Relaxed structures from a DFT study of Ag on Rh's site at the 1/2⟨110⟩ 60° dislocation in Rh (Fm-3m)

They can include metastable forms and reference structures, such as a clean host or a free molecule. Learned potentials proposed many of the starting structures, and made any amorphous part.

The defect in the dipole's cell (AgRh629), relaxed in PBEsol with the first 417 atoms held:
630
Lattice="40.6923 0 -0.6684 1.2043 26.2167 0.6924 0 0 8.0214" pbc="T T T"
Rh 19.523 1.009 -0.283
Rh 39.639 9.877 -0.299
Rh 29.058 0.848 -0.168
Rh 24.29 0.858 -0.246
Rh 25.884 3.016 -0.175
Rh 21.156 3.115 -0.21
Rh 22.783 5.244 -0.15
Rh 38.204 7.618 -0.202
Rh 35.098 9.699 -0.171
Rh 36.579 11.949 -0.233
Rh 33.828 0.95 -0.06
Rh 30.61 3.037 -0.112
Rh 35.337 3.162 -0.056
Rh 27.461 5.187 -0.125
Rh 32.133 5.243 -0.098
Rh 36.815 5.379 -0.078
Rh 33.62 7.463 -0.122
Rh 38.6 1.124 0.007
Rh 40.088 3.338 0.003
Rh 2.021 7.829 0.24
Rh 33.509 24.956 0.602
Rh 0.868 5.543 0.703
Rh 35.343 20.712 0.672
Rh 36.815 22.917 0.705
Rh 38.303 25.131 0.701
Rh 2.701 1.299 0.774
Rh 40.088 20.876 0.786
Rh 41.566 23.092 0.764
Rh 7.524 1.367 0.937
Rh 4.237 3.482 0.891
Rh 40.325 14.306 0.942
Rh 38.699 18.637 0.91
Rh 17.13 1.117 1.041
Rh 12.33 1.321 1.006
Rh 9.119 3.534 1.036
Rh 40.47 7.722 1.049
Rh 38.845 12.043 1.031
Rh 37.264 16.377 1.008
Rh 26.672 0.838 1.121
Rh 21.91 0.917 1.071
Rh 23.523 3.05 1.142
Rh 18.78 3.206 1.115
Rh 13.991 3.427 1.091
Rh 5.761 5.64 1.101
Rh 37.373 9.78 1.11
Rh 35.793 14.118 1.095
Rh 31.446 0.884 1.229
Rh 28.246 3.013 1.191
Rh 25.124 5.201 1.198
Rh 29.797 5.202 1.227
Rh 20.435 5.313 1.179
Rh 34.471 5.305 1.249
Rh 15.682 5.508 1.171
Rh 10.679 5.668 1.161
Rh 31.317 7.41 1.23
Rh 35.918 7.533 1.186
Rh 13.092 7.872 1.235
Rh 32.817 9.634 1.207
Rh 34.31 11.87 1.167
Rh 36.211 1.033 1.312
Rh 32.972 3.09 1.255
Rh 37.709 3.246 1.306
Rh 39.172 5.462 1.281
Rh 8.712 7.89 1.279
Rh 14.644 9.988 1.295
Rh 10.167 10.113 1.344
Rh 4.257 7.856 1.431
Rh 5.706 10.07 1.444
Rh 7.198 12.293 1.428
Rh 11.697 12.292 1.371
Rh 8.709 14.504 1.432
Rh 2.382 25.305 1.436
Rh 2.685 12.212 1.54
Rh 4.172 14.444 1.496
Rh 1.112 16.556 1.548
Rh 5.676 16.668 1.478
Rh 10.244 16.691 1.451
Rh 2.59 18.792 1.498
Rh 7.199 18.879 1.478
Rh 11.812 18.861 1.483
Rh 4.077 21.012 1.474
Rh 13.427 21.012 1.526
Rh 8.749 21.069 1.501
Rh 5.6 23.218 1.488
Rh 7.151 25.407 1.544
Rh 1.209 9.975 1.613
Rh 15.054 23.141 1.586
Rh 10.326 23.24 1.551
Rh 11.919 25.398 1.622
Rh 16.687 25.248 1.658
Rh 31.1 24.913 1.846
Rh 34.413 22.821 1.972
Rh 35.906 25.035 1.999
Rh 0.304 1.219 2.051
Rh 1.797 3.434 2.077
Rh 37.731 20.793 2.1
Rh 39.194 23.009 2.075
Rh 40.692 25.222 2.07
Rh 5.11 1.342 2.204
Rh 40.986 18.722 2.196
Rh 9.931 1.367 2.315
Rh 6.673 3.512 2.323
Rh 3.327 5.594 2.303
Rh 41.111 12.137 2.288
Rh 39.531 16.474 2.272
Rh 36.434 18.532 2.334
Rh 24.29 0.858 2.428
Rh 19.523 1.009 2.391
Rh 14.732 1.227 2.363
Rh 16.392 3.313 2.441
Rh 11.568 3.517 2.406
Rh 39.639 9.877 2.374
Rh 36.579 11.949 2.441
Rh 38.059 14.212 2.351
Rh 35.003 16.28 2.438
Rh 29.058 0.848 2.506
Rh 25.884 3.016 2.499
Rh 21.156 3.115 2.464
Rh 22.783 5.244 2.524
Rh 27.461 5.187 2.549
Rh 18.073 5.403 2.511
Rh 13.223 5.612 2.504
Rh 8.193 5.663 2.482
Rh 38.204 7.618 2.472
Rh 35.098 9.699 2.502
Rh 33.828 0.95 2.613
Rh 30.61 3.037 2.562
Rh 35.337 3.162 2.617
Rh 32.133 5.243 2.576
Rh 36.815 5.379 2.596
Rh 33.62 7.463 2.552
Rh 15.296 7.746 2.563
Rh 10.905 7.923 2.589
Rh 38.6 1.124 2.681
Rh 40.088 3.338 2.677
Rh 6.492 7.859 2.666
Rh 7.936 10.096 2.723
Rh 12.404 10.082 2.652
Rh 9.446 12.31 2.731
Rh 4.946 12.263 2.812
Rh 6.442 14.485 2.795
Rh 10.978 14.492 2.751
Rh 3.393 16.621 2.843
Rh 7.96 16.694 2.798
Rh 12.528 16.655 2.783
Rh 4.893 18.845 2.82
Rh 9.506 18.885 2.816
Rh 1.739 20.95 2.801
Rh 6.413 21.054 2.822
Rh 3.238 23.165 2.794
Rh 4.764 25.371 2.82
Rh 2.021 7.829 2.913
Rh 3.464 10.04 2.855
Rh 1.901 14.385 2.884
Rh 11.086 21.055 2.852
Rh 7.963 23.243 2.859
Rh 12.687 23.206 2.908
Rh 9.538 25.418 2.928
Rh 14.3 25.339 2.979
Rh 35.343 20.712 3.346
Rh 33.509 24.956 3.276
Rh 2.701 1.299 3.447
Rh 0.868 5.543 3.376
Rh 36.815 22.917 3.379
Rh 41.566 23.092 3.438
Rh 38.303 25.131 3.375
Rh 40.088 20.876 3.459
Rh 7.524 1.367 3.611
Rh 4.237 3.482 3.565
Rh 40.325 14.306 3.616
Rh 38.699 18.637 3.584
Rh 21.91 0.917 3.744
Rh 17.13 1.117 3.714
Rh 12.33 1.321 3.679
Rh 9.119 3.534 3.71
Rh 40.47 7.722 3.722
Rh 38.845 12.043 3.705
Rh 37.264 16.377 3.682
Rh 26.672 0.838 3.795
Rh 23.523 3.05 3.816
Rh 18.78 3.206 3.788
Rh 13.991 3.427 3.765
Rh 15.682 5.508 3.845
Rh 5.761 5.64 3.775
Rh 10.679 5.668 3.835
Rh 37.373 9.78 3.784
Rh 34.31 11.87 3.84
Rh 35.793 14.118 3.769
Rh 31.446 0.884 3.903
Rh 28.247 3.013 3.864
Rh 32.972 3.09 3.929
Rh 25.124 5.201 3.871
Rh 29.797 5.202 3.901
Rh 20.435 5.313 3.852
Rh 34.471 5.305 3.923
Rh 31.317 7.41 3.904
Rh 35.918 7.533 3.86
Rh 13.092 7.872 3.909
Rh 32.817 9.634 3.881
Rh 36.211 1.033 3.985
Rh 37.709 3.246 3.98
Rh 39.172 5.462 3.955
Rh 8.712 7.89 3.953
Rh 14.644 9.988 3.969
Rh 10.167 10.113 4.018
Rh 11.697 12.292 4.044
Rh 4.257 7.856 4.105
Rh 5.706 10.07 4.117
Rh 7.198 12.293 4.102
Rh 8.709 14.504 4.106
Rh 10.244 16.691 4.125
Rh 4.077 21.012 4.148
Rh 2.382 25.305 4.11
Rh 2.685 12.212 4.213
Rh 4.172 14.444 4.17
Rh 1.112 16.556 4.222
Rh 5.676 16.668 4.152
Rh 2.59 18.792 4.172
Rh 7.199 18.879 4.152
Rh 11.812 18.861 4.156
Rh 13.427 21.012 4.2
Rh 8.749 21.069 4.175
Rh 5.6 23.218 4.161
Rh 10.326 23.24 4.225
Rh 7.151 25.407 4.217
Rh 1.209 9.975 4.286
Rh 15.054 23.141 4.26
Rh 16.687 25.248 4.332
Rh 11.919 25.398 4.295
Rh 31.1 24.913 4.519
Rh 34.413 22.821 4.646
Rh 0.304 1.219 4.725
Rh 39.194 23.009 4.749
Rh 35.906 25.035 4.672
Rh 40.692 25.222 4.744
Rh 1.797 3.434 4.751
Rh 37.731 20.793 4.774
Rh 5.11 1.342 4.877
Rh 39.531 16.474 4.946
Rh 40.986 18.722 4.87
Rh 14.732 1.227 5.036
Rh 9.931 1.367 4.989
Rh 6.672 3.512 4.996
Rh 3.327 5.594 4.977
Rh 39.639 9.877 5.048
Rh 41.111 12.137 4.962
Rh 38.059 14.212 5.025
Rh 36.434 18.532 5.008
Rh 24.29 0.858 5.102
Rh 19.523 1.009 5.065
Rh 21.156 3.115 5.138
Rh 16.392 3.313 5.115
Rh 11.568 3.517 5.079
Rh 38.204 7.618 5.146
Rh 36.579 11.949 5.114
Rh 35.003 16.28 5.112
Rh 29.058 0.848 5.18
Rh 25.884 3.016 5.173
Rh 30.61 3.037 5.236
Rh 22.783 5.244 5.198
Rh 27.461 5.187 5.223
Rh 32.133 5.243 5.25
Rh 18.073 5.403 5.184
Rh 13.223 5.612 5.177
Rh 8.193 5.663 5.156
Rh 33.62 7.463 5.226
Rh 15.296 7.746 5.237
Rh 35.098 9.699 5.176
Rh 33.828 0.95 5.287
Rh 35.337 3.162 5.291
Rh 40.088 3.338 5.35
Rh 36.815 5.379 5.27
Rh 6.492 7.859 5.34
Rh 10.905 7.923 5.263
Rh 12.404 10.082 5.325
Rh 38.6 1.124 5.354
Rh 7.936 10.096 5.397
Rh 9.446 12.31 5.404
Rh 10.978 14.492 5.425
Rh 3.464 10.04 5.529
Rh 4.946 12.263 5.486
Rh 6.442 14.485 5.469
Rh 3.393 16.621 5.517
Rh 7.96 16.694 5.472
Rh 12.528 16.655 5.456
Rh 4.893 18.845 5.494
Rh 9.506 18.885 5.49
Rh 1.739 20.95 5.475
Rh 6.413 21.054 5.496
Rh 11.086 21.055 5.526
Rh 3.238 23.165 5.468
Rh 7.963 23.243 5.533
Rh 4.764 25.371 5.494
Rh 2.021 7.829 5.587
Rh 1.901 14.385 5.557
Rh 12.687 23.206 5.582
Rh 9.538 25.418 5.602
Rh 14.3 25.339 5.653
Rh 33.509 24.956 5.95
Rh 0.868 5.543 6.05
Rh 35.343 20.712 6.02
Rh 38.303 25.131 6.049
Rh 2.701 1.299 6.121
Rh 40.088 20.876 6.133
Rh 36.815 22.917 6.052
Rh 41.566 23.092 6.112
Rh 4.237 3.482 6.239
Rh 7.524 1.367 6.284
Rh 40.325 14.306 6.29
Rh 38.699 18.637 6.258
Rh 21.91 0.917 6.418
Rh 17.13 1.117 6.388
Rh 12.33 1.321 6.353
Rh 13.991 3.427 6.438
Rh 9.119 3.534 6.383
Rh 5.761 5.64 6.449
Rh 40.47 7.722 6.396
Rh 38.845 12.043 6.378
Rh 35.793 14.118 6.442
Rh 37.264 16.377 6.356
Rh 26.672 0.838 6.469
Rh 23.523 3.05 6.489
Rh 28.247 3.013 6.538
Rh 18.78 3.206 6.462
Rh 25.124 5.201 6.545
Rh 20.435 5.313 6.526
Rh 15.682 5.508 6.518
Rh 10.679 5.668 6.509
Rh 35.918 7.533 6.533
Rh 37.373 9.78 6.457
Rh 34.31 11.87 6.514
Rh 31.446 0.884 6.576
Rh 32.972 3.09 6.603
Rh 29.797 5.202 6.575
Rh 34.471 5.305 6.596
Rh 39.172 5.462 6.629
Rh 31.317 7.41 6.577
Rh 8.712 7.89 6.627
Rh 13.092 7.872 6.583
Rh 32.817 9.634 6.554
Rh 14.644 9.988 6.643
Rh 36.211 1.033 6.659
Rh 37.709 3.246 6.654
Rh 10.167 10.113 6.691
Rh 11.697 12.292 6.718
Rh 4.257 7.856 6.778
Rh 5.706 10.071 6.791
Rh 7.198 12.293 6.775
Rh 4.172 14.444 6.843
Rh 8.709 14.504 6.78
Rh 5.676 16.668 6.826
Rh 10.244 16.691 6.799
Rh 2.59 18.792 6.846
Rh 7.199 18.879 6.826
Rh 11.812 18.861 6.83
Rh 4.077 21.012 6.821
Rh 8.749 21.069 6.848
Rh 5.6 23.218 6.835
Rh 2.382 25.305 6.784
Rh 2.685 12.212 6.887
Rh 1.112 16.556 6.895
Rh 13.427 21.012 6.874
Rh 15.054 23.141 6.934
Rh 10.326 23.24 6.898
Rh 7.151 25.407 6.891
Rh 1.209 9.975 6.96
Rh 16.687 25.248 7.006
Rh 11.919 25.398 6.969
Rh 31.1 24.913 7.193
Rh 34.413 22.821 7.319
Rh 35.906 25.035 7.346
Rh 0.304 1.219 7.398
Rh 1.797 3.434 7.424
Rh 37.731 20.793 7.447
Rh 39.194 23.009 7.422
Rh 40.692 25.222 7.417
Rh 40.986 18.722 7.544
Rh 5.11 1.342 7.551
Rh 41.111 12.137 7.635
Rh 39.531 16.474 7.62
Rh 14.732 1.227 7.71
Rh 9.931 1.367 7.662
Rh 6.672 3.512 7.67
Rh 3.327 5.594 7.651
Rh 38.059 14.212 7.698
Rh 36.434 18.532 7.681
Rh 16.392 3.313 7.788
Rh 11.568 3.517 7.753
Rh 8.193 5.663 7.829
Rh 35.003 16.28 7.785
Rh 18.073 5.403 7.858
Rh 13.223 5.612 7.851
Rh 15.296 7.746 7.911
Rh 10.905 7.924 7.936
Rh 6.492 7.859 8.014
Rh 12.404 10.082 7.999
Rh 7.936 10.096 8.07
Rh 9.446 12.31 8.078
Rh 6.442 14.485 8.143
Rh 10.978 14.492 8.1
Rh 7.96 16.694 8.146
Rh 12.528 16.655 8.131
Rh 1.739 20.95 8.149
Rh 3.238 23.165 8.142
Rh 3.464 10.04 8.202
Rh 4.946 12.263 8.16
Rh 1.901 14.385 8.232
Rh 3.393 16.621 8.191
Rh 4.893 18.845 8.168
Rh 9.506 18.885 8.164
Rh 6.413 21.054 8.171
Rh 11.086 21.055 8.2
Rh 7.963 23.243 8.207
Rh 4.764 25.371 8.168
Rh 12.687 23.206 8.256
Rh 14.3 25.339 8.327
Rh 9.538 25.418 8.276
Rh 33.528 14.041 -0.163
Rh 24.399 7.392 -0.108
Rh 29.012 7.375 -0.103
Rh 19.805 7.524 -0.114
Rh 25.969 9.558 -0.077
Rh 30.535 9.586 -0.103
Rh 21.405 9.66 -0.067
Rh 27.505 11.748 -0.059
Rh 32.04 11.81 -0.12
Rh 29.017 13.958 -0.053
Rh 22.965 11.8 -0.027
Rh 24.523 13.925 0.017
Rh 26.072 16.144 0.048
Rh 21.546 16.281 0.108
Rh 27.51 18.362 0.102
Rh 23.122 18.426 0.168
Rh 25.527 20.6 0.229
Rh 30.448 20.615 0.276
Rh 27.094 22.723 0.344
Rh 22.214 22.838 0.289
Rh 23.879 24.937 0.373
Rh 28.687 24.89 0.44
Rh 31.972 22.773 0.484
Rh 34.192 18.426 1.139
Rh 22.096 7.445 1.226
Rh 26.706 7.368 1.233
Rh 17.535 7.624 1.223
Rh 31.269 13.991 1.237
Rh 32.75 16.214 1.196
Rh 23.683 9.593 1.266
Rh 28.253 9.558 1.25
Rh 19.139 9.757 1.275
Rh 25.237 11.752 1.296
Rh 29.771 11.768 1.253
Rh 20.701 11.895 1.319
Rh 16.198 12.117 1.34
Rh 26.77 13.941 1.319
Rh 28.285 16.156 1.328
Rh 22.267 14.037 1.351
Rh 17.765 14.253 1.383
Rh 13.248 14.443 1.403
Rh 23.808 16.181 1.43
Rh 19.321 16.39 1.434
Rh 14.804 16.59 1.443
Rh 29.725 18.398 1.388
Rh 25.315 18.327 1.458
Rh 20.913 18.515 1.497
Rh 16.405 18.732 1.491
Rh 18.135 20.855 1.542
Rh 28.014 20.592 1.572
Rh 22.974 20.659 1.555
Rh 24.641 22.741 1.649
Rh 19.815 22.947 1.612
Rh 32.883 20.66 1.745
Rh 29.536 22.743 1.729
Rh 26.279 24.889 1.737
Rh 21.475 25.034 1.688
Rh 33.527 14.042 2.511
Rh 24.4 7.392 2.566
Rh 29.012 7.376 2.571
Rh 19.805 7.524 2.56
Rh 25.966 9.566 2.597
Rh 30.535 9.586 2.571
Rh 21.406 9.665 2.606
Rh 16.886 9.868 2.619
Rh 27.508 11.746 2.615
Rh 22.965 11.81 2.645
Rh 32.04 11.81 2.554
Rh 29.021 13.956 2.621
Rh 30.503 16.183 2.609
Rh 31.957 18.397 2.622
Rh 18.447 12.002 2.666
Rh 13.949 12.223 2.691
Rh 24.519 13.959 2.675
Rh 20.015 14.136 2.708
Rh 15.511 14.361 2.73
Rh 26.055 16.138 2.706
Rh 21.566 16.273 2.76
Rh 17.078 16.499 2.776
Rh 23.126 18.397 2.824
Rh 27.505 18.366 2.777
Rh 18.672 18.636 2.831
Rh 14.115 18.808 2.824
Rh 25.518 20.584 2.895
Rh 30.449 20.615 2.95
Rh 20.522 20.755 2.884
Rh 15.774 20.943 2.873
Rh 17.429 23.051 2.937
Rh 27.088 22.719 3.017
Rh 22.22 22.833 2.962
Rh 23.878 24.937 3.046
Rh 19.079 25.141 3.01
Rh 28.684 24.888 3.114
Rh 31.972 22.773 3.158
Rh 34.191 18.426 3.812
Rh 22.096 7.446 3.899
Rh 26.706 7.368 3.906
Rh 17.535 7.624 3.897
Rh 23.683 9.594 3.939
Rh 28.253 9.558 3.924
Rh 19.139 9.756 3.947
Rh 29.771 11.768 3.928
Rh 31.269 13.99 3.912
Rh 32.75 16.214 3.87
Rh 25.238 11.751 3.966
Rh 20.701 11.894 3.991
Rh 16.198 12.117 4.014
Rh 26.772 13.938 3.988
Rh 22.266 14.035 4.037
Rh 23.815 16.168 4.043
Rh 28.285 16.155 4.001
Rh 17.764 14.253 4.057
Rh 13.248 14.443 4.077
Rh 19.321 16.39 4.107
Rh 14.805 16.589 4.117
Rh 29.724 18.397 4.062
Rh 25.312 18.325 4.151
Rh 20.915 18.515 4.163
Rh 16.404 18.732 4.166
Rh 28.015 20.591 4.247
Rh 22.968 20.658 4.229
Rh 18.135 20.855 4.217
Rh 24.638 22.741 4.322
Rh 19.815 22.947 4.286
Rh 32.883 20.661 4.419
Rh 29.537 22.743 4.402
Rh 26.278 24.889 4.41
Rh 21.476 25.033 4.363
Rh 24.398 7.392 5.24
Rh 29.012 7.376 5.245
Rh 19.804 7.523 5.234
Rh 30.535 9.586 5.245
Rh 32.04 11.81 5.227
Rh 33.527 14.042 5.185
Rh 25.968 9.558 5.27
Rh 21.405 9.66 5.279
Rh 16.886 9.867 5.293
Rh 27.505 11.748 5.29
Rh 22.965 11.801 5.316
Rh 18.445 12.002 5.339
Rh 24.526 13.923 5.329
Rh 29.017 13.958 5.297
Rh 30.511 16.183 5.282
Rh 31.957 18.399 5.295
Rh 13.949 12.223 5.364
Rh 20.013 14.138 5.382
Rh 15.511 14.36 5.404
Rh 26.072 16.134 5.36
Rh 21.545 16.274 5.412
Rh 17.07 16.5 5.45
Rh 23.129 18.426 5.486
Rh 27.507 18.359 5.45
Rh 18.677 18.635 5.505
Rh 14.114 18.808 5.498
Rh 15.773 20.943 5.546
Rh 25.534 20.603 5.562
Rh 30.449 20.614 5.623
Rh 20.523 20.751 5.559
Rh 22.213 22.838 5.638
Rh 17.428 23.051 5.611
Rh 27.095 22.725 5.692
Rh 23.879 24.937 5.72
Rh 19.078 25.141 5.684
Rh 31.972 22.773 5.831
Rh 28.686 24.89 5.787
Rh 32.749 16.214 6.544
Rh 34.192 18.426 6.486
Rh 22.096 7.445 6.573
Rh 26.705 7.369 6.581
Rh 17.534 7.622 6.57
Rh 23.683 9.594 6.613
Rh 28.252 9.559 6.598
Rh 19.141 9.76 6.622
Rh 25.235 11.753 6.643
Rh 29.771 11.768 6.601
Rh 31.268 13.99 6.585
Rh 20.699 11.888 6.666
Rh 16.198 12.118 6.688
Rh 26.761 13.949 6.668
Rh 22.248 13.989 6.702
Rh 17.765 14.255 6.73
Ag 23.805 16.161 6.747
Rh 28.28 16.158 6.677
Rh 29.724 18.396 6.735
Rh 13.247 14.443 6.75
Rh 19.325 16.388 6.781
Rh 14.805 16.589 6.791
Rh 25.312 18.377 6.82
Rh 20.924 18.505 6.837
Rh 16.405 18.732 6.839
Rh 28.015 20.592 6.92
Rh 22.986 20.658 6.9
Rh 18.135 20.855 6.89
Rh 24.642 22.747 6.996
Rh 19.815 22.945 6.96
Rh 21.476 25.032 7.036
Rh 32.882 20.661 7.092
Rh 29.537 22.744 7.076
Rh 26.28 24.89 7.084
Rh 16.886 9.867 7.966
Rh 18.446 12.002 8.014
Rh 13.949 12.223 8.038
Rh 30.512 16.183 7.955
Rh 31.957 18.399 7.97
Rh 20.014 14.14 8.055
Rh 15.511 14.36 8.078
Rh 17.07 16.5 8.124
Rh 18.677 18.635 8.176
Rh 14.114 18.808 8.172
Rh 20.525 20.751 8.231
Rh 15.774 20.943 8.22
Rh 17.429 23.051 8.285
Rh 19.078 25.141 8.358
